Relaxed crystal structures

SiSe2 (Ibam), relaxed in rev-vdW-DF2:
{"group": "Ibam", "cell": {"a": 5.986, "b": 9.438, "c": 5.898}, "sites": [["Si", "4a", 0, 0, 0.25], ["Se", "8j", 0.2194, 0.1265, 0]]}
